Relaxed surfaces of V2Ni4O9 (P-3c1)

Miller indices refer to the conventional cell with roughly a = 5.0 Å, c = 13.8 Å. A slab's termination, or an adsorbate's site, needn't be the most stable one. Unless it was free, the lattice is the bulk crystal's, which may come from another functional.

A (10-14) slab (32 Ni, 72 O and 16 V atoms), relaxed in r2SCAN+U:
120
Lattice="4.9779 0 0 0 21.9391 0 0 0 25.2208" pbc="T T F"
O 1.603 2.701 7.297
O 3.596 6.633 7.36
O 3.433 13.48 7.38
O 0.862 19.057 7.792
O 4.463 16.377 7.876
O 4.048 1.737 7.987
O 0.713 5.485 8.11
O 4.466 8.918 8.204
O 0.969 12.469 8.163
Ni 0.026 3.63 8.259
Ni 0.029 14.357 8.32
V 4.803 7.044 8.402
V 2.462 2.079 8.541
Ni 0.086 10.735 8.507
V 4.896 17.931 8.557
V 2.575 12.945 8.678
Ni 2.461 5.804 8.841
O 1.781 0.337 8.909
Ni 2.636 16.529 8.87
Ni 2.312 20.321 8.865
Ni 2.706 9.27 9.019
O 3.294 18.539 9.011
O 3.171 3.91 9.125
O 1.693 7.653 9.121
O 3.247 11.285 9.068
O 1.8 14.803 9.063
Ni 4.953 0.926 9.568
O 0.998 2.797 9.827
O 3.934 13.839 9.918
O 0.909 17.439 9.907
O 4.057 21.045 9.948
O 4.064 6.629 9.976
O 0.926 10.182 10.195
O 3.301 1.873 10.599
O 1.531 20.067 10.694
O 1.746 5.336 10.824
O 1.811 12.914 10.763
O 3.22 16.314 10.757
Ni 2.472 0.114 10.945
V 2.539 3.774 10.963
Ni 2.475 7.384 11.006
O 3.428 9.221 10.97
Ni 2.449 18.276 10.954
Ni 2.538 11.096 11.113
V 2.481 14.613 11.068
V 4.91 20.484 11.414
Ni 0.005 13.253 11.5
O 0.65 0.475 11.619
Ni 0.015 2.402 11.554
Ni 0.007 6.003 11.587
V 0.069 9.608 11.6
Ni 4.942 16.915 11.595
O 4.08 4.231 11.725
O 0.916 15.16 11.728
O 4.214 18.885 11.678
O 0.735 7.991 11.811
O 4.28 11.468 11.986
O 1.665 3.186 12.43
O 3.391 14.222 12.529
O 3.529 21.407 12.508
O 1.445 10.526 12.712
O 1.584 17.711 12.69
O 3.309 6.809 12.79
O 0.694 20.465 13.234
O 4.238 2.003 13.41
O 0.894 5.763 13.495
O 0.76 13.048 13.541
O 4.059 16.773 13.491
V 4.905 0.386 13.62
Ni 4.967 3.991 13.633
O 4.324 9.519 13.601
Ni 0.032 15.018 13.624
Ni 4.959 7.592 13.666
Ni 4.969 18.681 13.72
V 0.065 11.449 13.806
Ni 2.436 20.837 14.107
O 1.545 0.773 14.25
Ni 2.499 2.611 14.214
V 2.493 17.321 14.151
V 2.435 6.221 14.257
Ni 2.503 9.881 14.275
Ni 2.526 13.657 14.265
O 3.228 4.659 14.397
O 3.443 11.867 14.525
O 1.754 15.62 14.462
O 3.163 19.02 14.456
O 1.673 8.121 14.621
O 4.048 21.752 15.025
O 0.909 3.365 15.244
O 0.917 10.888 15.272
O 4.065 14.494 15.312
O 1.04 18.094 15.301
O 3.976 7.198 15.393
Ni 0.021 9.068 15.652
O 3.281 2.342 16.099
O 1.803 6.084 16.096
Ni 2.268 0.724 16.2
O 1.68 13.395 16.208
O 3.174 17.131 16.156
O 1.727 20.648 16.151
O 3.193 9.658 16.311
Ni 2.339 15.405 16.35
Ni 2.513 4.19 16.378
Ni 2.663 11.612 16.355
V 2.399 18.988 16.541
V 2.512 7.915 16.679
V 0.078 14.003 16.662
Ni 4.888 21.198 16.713
V 0.171 2.951 16.818
Ni 4.946 17.577 16.9
O 0.508 1.076 17.016
Ni 4.948 6.364 16.961
O 4.261 4.509 17.11
O 4.005 19.464 17.056
O 0.926 8.258 17.233
O 0.511 15.556 17.343
O 4.112 12.876 17.427
O 1.541 18.453 17.839
O 1.378 3.361 17.86
O 3.371 7.294 17.923

A (10-14) slab (32 Ni, 72 O and 16 V atoms), relaxed in r2SCAN+U with the first 54 atoms held:
120
Lattice="4.9779 0 0 0 21.9391 0 0 0 25.1299" pbc="T T F"
O 3.197 8.714 10.703
O 1.781 19.684 10.703
O 3.213 1.2 10.812
O 1.594 4.981 10.811
O 1.765 12.17 10.812
O 3.384 15.951 10.811
Ni 2.489 3.176 10.977
Ni 2.489 14.146 10.977
Ni 2.489 6.909 11.075
V 2.489 10.561 11.068
Ni 2.489 17.879 11.075
V 2.489 21.53 11.068
V 0 5.406 11.487
Ni 0 9.057 11.481
V 0 16.375 11.487
Ni 0 20.027 11.481
Ni 0 1.821 11.579
Ni 0 12.791 11.579
O 0.895 0.016 11.744
O 4.254 3.797 11.743
O 4.083 10.985 11.744
O 0.724 14.766 11.743
O 0.708 7.253 11.853
O 4.27 18.222 11.853
O 1.619 10 12.519
O 3.359 20.969 12.519
O 3.562 6.289 12.61
O 1.416 17.259 12.61
O 1.619 2.578 12.701
O 3.359 13.548 12.701
O 0.708 5.326 13.368
O 4.27 16.295 13.368
O 4.083 1.593 13.477
O 4.254 8.781 13.478
O 0.895 12.563 13.477
O 0.724 19.751 13.478
Ni 0 10.757 13.642
Ni 0 21.727 13.642
Ni 0 3.521 13.74
V 0 7.172 13.734
Ni 0 14.49 13.74
V 0 18.142 13.734
Ni 2.489 5.669 14.146
Ni 2.489 16.638 14.146
V 2.489 2.017 14.153
Ni 2.489 9.402 14.244
V 2.489 12.987 14.153
Ni 2.489 20.372 14.244
O 1.765 0.408 14.408
O 1.594 7.597 14.41
O 3.213 11.378 14.408
O 3.384 18.566 14.41
O 3.197 3.864 14.518
O 1.781 14.834 14.518
O 1.26 2.272 7.298
O 3.718 13.242 7.299
O 1.631 9.398 7.461
O 3.347 20.367 7.461
O 4.151 1.238 8.114
O 4.095 8.352 8.149
O 0.827 12.207 8.114
O 0.883 19.322 8.149
O 0.5 4.659 8.167
O 4.478 15.629 8.167
V 0.147 2.851 8.361
Ni 0.08 10.328 8.375
V 4.831 13.82 8.361
Ni 4.898 21.297 8.375
Ni 4.958 6.613 8.464
Ni 0.02 17.583 8.464
V 2.508 8.801 8.722
V 2.47 19.77 8.722
Ni 2.478 1.566 8.855
Ni 2.318 5.086 8.945
Ni 2.5 12.536 8.855
Ni 2.661 16.055 8.945
O 3.243 3.36 8.995
O 1.808 7.078 8.973
O 1.735 14.329 8.995
O 3.17 18.048 8.973
O 3.251 10.73 9.122
O 1.727 21.7 9.122
O 0.919 2.394 9.903
O 1.099 9.692 9.944
O 4.059 13.364 9.904
O 3.879 20.662 9.944
O 4.067 5.95 10.077
O 0.911 16.92 10.077
O 4.071 6.652 15.205
O 0.907 17.622 15.205
O 1.08 2.873 15.296
O 0.931 10.2 15.334
O 3.898 13.842 15.296
O 4.047 21.17 15.334
O 3.225 1.885 16.118
O 1.753 12.855 16.118
Ni 2.323 7.407 16.245
O 3.204 9.159 16.179
Ni 2.655 18.377 16.245
O 1.774 20.129 16.179
Ni 2.361 0.15 16.33
O 1.786 5.476 16.26
Ni 2.617 11.12 16.33
O 3.192 16.446 16.26
V 2.495 3.746 16.507
V 2.483 14.716 16.507
V 4.9 9.592 16.67
V 0.078 20.561 16.67
Ni 4.964 5.925 16.769
Ni 0.014 16.895 16.769
Ni 0.043 2.248 16.868
Ni 4.936 13.218 16.868
O 4.071 4.234 17.101
O 0.907 15.203 17.101
O 0.625 8.01 17.183
O 4.353 18.978 17.183
O 0.539 0.237 17.316
O 4.44 11.206 17.317
O 1.613 3.153 17.775
O 3.366 14.123 17.775

A (0001) slab (8 Ni, 18 O and 4 V atoms), relaxed in r2SCAN+U:
30
Lattice="4.9779 0 0 -2.489 4.311 0 0 0 27.7587" pbc="T T F"
Ni 0 2.874 7.798
O 1.563 0.084 8.276
O 4.124 1.312 8.276
O 1.78 2.915 8.276
V 0 0 9.085
Ni 2.489 1.437 9.565
O 3.551 0.006 10.489
O 0.718 1.233 10.489
O 3.198 3.072 10.489
Ni 0 2.874 11.324
V 0 0 11.917
O -0.722 1.421 12.713
O 1.62 2.975 12.713
O -0.897 4.226 12.713
Ni 2.489 1.437 13.698
Ni 0 2.874 14.061
O 3.386 0.085 15.045
O 0.869 1.336 15.045
O 3.211 2.89 15.045
V 0 0 15.841
Ni 2.489 1.437 16.434
O -0.709 1.239 17.269
O 1.771 3.078 17.269
O -1.062 4.306 17.269
Ni 0 2.874 18.192
V 0 0 18.673
O 0.709 1.396 19.482
O -1.635 2.999 19.482
O 0.926 4.227 19.482
Ni 2.489 1.437 19.961

A (10-12) slab (24 Ni, 54 O and 12 V atoms), relaxed in r2SCAN+U:
90
Lattice="4.9779 0 0 0 16.072 0 0 0 26.4797" pbc="T T F"
O 4.085 7.499 7.405
O 3.382 15.534 7.404
Ni 0.02 0.334 8.067
Ni 2.468 8.369 8.067
O 1.574 6.609 8.348
O 0.915 14.645 8.347
O 1.698 1.161 8.569
O 0.791 9.198 8.57
V 0.041 7.371 8.791
V 2.447 15.409 8.789
Ni 2.506 5.196 9.287
Ni 4.96 13.233 9.287
O 3.894 0.586 9.6
O 3.184 3.301 9.567
O 4.282 5.87 9.619
O 3.573 8.622 9.6
O 4.282 11.338 9.566
O 3.184 13.907 9.619
V 2.464 1.815 10.209
V 0.026 9.851 10.206
Ni 4.905 4.057 10.285
Ni 2.561 12.094 10.285
O 0.715 7.929 10.645
O 1.774 15.966 10.645
O 0.881 2.416 10.814
O 1.608 10.452 10.813
O 1.576 5.102 10.987
O 0.912 13.139 10.986
Ni 4.977 0.54 11.234
Ni 2.49 8.576 11.234
Ni 4.967 6.389 11.581
Ni 2.5 14.426 11.58
O 3.346 1.741 11.853
O 4.12 9.777 11.852
O 4.06 4.463 12.044
O 3.407 12.499 12.043
O 3.169 6.964 12.208
O 4.297 15.001 12.208
V 2.462 5.023 12.602
V 0.027 13.059 12.601
Ni 4.929 2.786 12.775
Ni 2.538 10.822 12.773
O 0.758 0.925 13.212
O 1.055 6.272 13.24
O 1.731 8.961 13.211
O 1.434 14.308 13.24
O 1.731 3.584 13.268
O 0.758 11.619 13.268
Ni 2.538 1.722 13.707
Ni 4.929 9.758 13.705
V 2.462 7.522 13.878
V 0.027 15.557 13.878
O 3.169 5.58 14.272
O 4.297 13.616 14.272
O 3.407 0.045 14.436
O 4.06 8.082 14.436
O 4.12 2.767 14.628
O 3.346 10.803 14.627
Ni 4.967 6.155 14.899
Ni 2.5 14.191 14.899
Ni 2.49 3.969 15.246
Ni 4.977 12.005 15.246
O 1.576 7.442 15.493
O 0.912 15.478 15.493
O 1.608 2.092 15.666
O 0.881 10.129 15.666
O 0.715 4.615 15.835
O 1.774 12.65 15.835
Ni 2.561 0.45 16.195
Ni 4.905 8.488 16.194
V 0.026 2.693 16.274
V 2.464 10.73 16.271
O 4.282 1.207 16.913
O 3.573 3.923 16.879
O 4.282 6.675 16.861
O 3.184 9.243 16.913
O 3.894 11.958 16.879
O 3.184 14.709 16.861
Ni 2.506 7.348 17.193
Ni 4.96 15.383 17.193
V 0.041 5.173 17.689
V 2.447 13.207 17.691
O 0.791 3.346 17.91
O 1.698 11.383 17.91
O 1.574 5.936 18.132
O 0.915 13.972 18.133
Ni 2.468 4.175 18.412
Ni 0.02 12.211 18.413
O 4.085 5.046 19.074
O 3.382 13.082 19.075

A (10-13) slab (32 Ni, 72 O and 16 V atoms), relaxed in r2SCAN+U with the first 55 atoms held:
120
Lattice="4.9779 0 0 2.489 18.7412 0 0 0 28.9245" pbc="T T F"
Ni 4.978 16.84 11.728
O 5.702 14.861 11.846
V 4.978 0.378 11.916
O 0.708 2.258 12.015
O 3.359 8.61 11.96
O 4.27 11.424 12.229
O 1.619 5.072 12.285
V 4.978 13.304 12.328
O 6.743 17.563 12.398
Ni 2.489 15.584 12.516
O 3.562 1.412 12.902
O 5.873 7.745 12.867
Ni 4.978 9.691 12.854
O 3.384 13.821 12.937
Ni 2.489 11.875 12.951
Ni 4.978 5.982 13.288
O 4.254 4.003 13.406
V 2.489 8.261 13.476
O 4.108 16.494 13.52
O 1.781 10.141 13.575
O 0.708 0.566 13.789
O 5.848 12.955 13.845
V 4.978 2.446 13.888
O 3.213 6.705 13.958
Ni 2.489 4.726 14.076
O 6.572 15.628 14.427
Ni 2.489 17.574 14.414
Ni 2.489 1.017 14.511
O 1.594 2.962 14.497
O 3.904 9.295 14.462
Ni 2.489 13.865 14.848
O 3.213 11.886 14.966
V 4.978 16.144 15.036
O 0.87 5.635 15.08
O 5.686 18.024 15.135
O 1.781 8.449 15.349
O 4.108 2.097 15.405
V 2.489 10.33 15.448
O 4.254 14.588 15.518
Ni 4.978 12.609 15.636
O 3.384 4.77 15.987
Ni 2.489 6.716 15.974
O 3.562 17.178 16.022
Ni 4.978 8.9 16.071
O 5.873 10.846 16.057
Ni 2.489 3.007 16.408
O 1.765 1.028 16.526
V 4.978 5.286 16.596
O 6.597 13.519 16.64
O 4.27 7.166 16.695
O 5.686 16.333 16.909
O 3.359 9.98 16.965
V 4.978 18.213 17.008
O 0.724 3.73 17.078
Ni 4.978 1.751 17.196
O 1.58 3.693 7.398
O 4.059 2.622 8.133
Ni 4.962 4.409 8.234
O 3.148 17.759 8.622
Ni 5.017 1.051 8.728
V 2.57 3.375 8.713
O 3.275 5.121 8.844
O 5.838 11.653 8.911
O 1.948 14.609 8.943
O 1.782 1.685 9.244
V 2.408 16.289 9.358
Ni 4.844 18.538 9.498
O 3.365 10.7 9.729
Ni 2.438 12.67 9.67
O 1.077 4.405 9.807
O 5.708 16.796 9.775
Ni 5.1 14.833 9.91
V 4.948 11.256 10.25
O 1.813 7.053 10.282
Ni 2.454 9.085 10.305
O 4.078 0.649 10.382
O 4.23 13.155 10.362
O 3.197 3.523 10.673
V 2.449 5.449 10.696
O 5.63 9.578 10.75
O 3.427 15.887 10.76
Ni 5.032 7.665 11.059
Ni 2.485 1.829 11.285
O 4.08 5.949 11.327
O 6.379 12.293 11.316
O 4.082 18.595 11.333
Ni 4.96 4.006 11.414
O 4.086 12.617 17.549
Ni 4.988 14.559 17.484
O 1.388 6.304 17.594
Ni 2.487 16.788 17.626
O 6.571 18.735 17.586
Ni 5.036 10.912 17.866
O 3.411 2.692 18.148
O 5.616 8.988 18.153
V 2.515 13.077 18.346
O 3.213 15.098 18.266
O 4.21 5.412 18.548
O 4.047 17.925 18.496
Ni 2.437 9.481 18.617
V 4.924 7.309 18.682
O 1.799 11.484 18.663
Ni 4.976 3.658 19.07
O 6.062 14.19 19.086
O 0.777 1.867 19.184
Ni 2.399 5.904 19.242
O 3.345 7.869 19.195
Ni 4.821 0.184 19.443
V 2.651 2.492 19.743
O 6.741 16.969 19.718
O 1.672 4.101 19.765
O 5.822 6.954 20.017
O 3.299 13.372 19.97
V 2.509 15.355 20.104
O 3.028 0.733 20.205
Ni 4.941 17.585 20.19
Ni 4.953 14.148 20.64
O 3.774 3.209 20.71
O 4.058 15.923 20.737
O 6.593 14.833 21.428
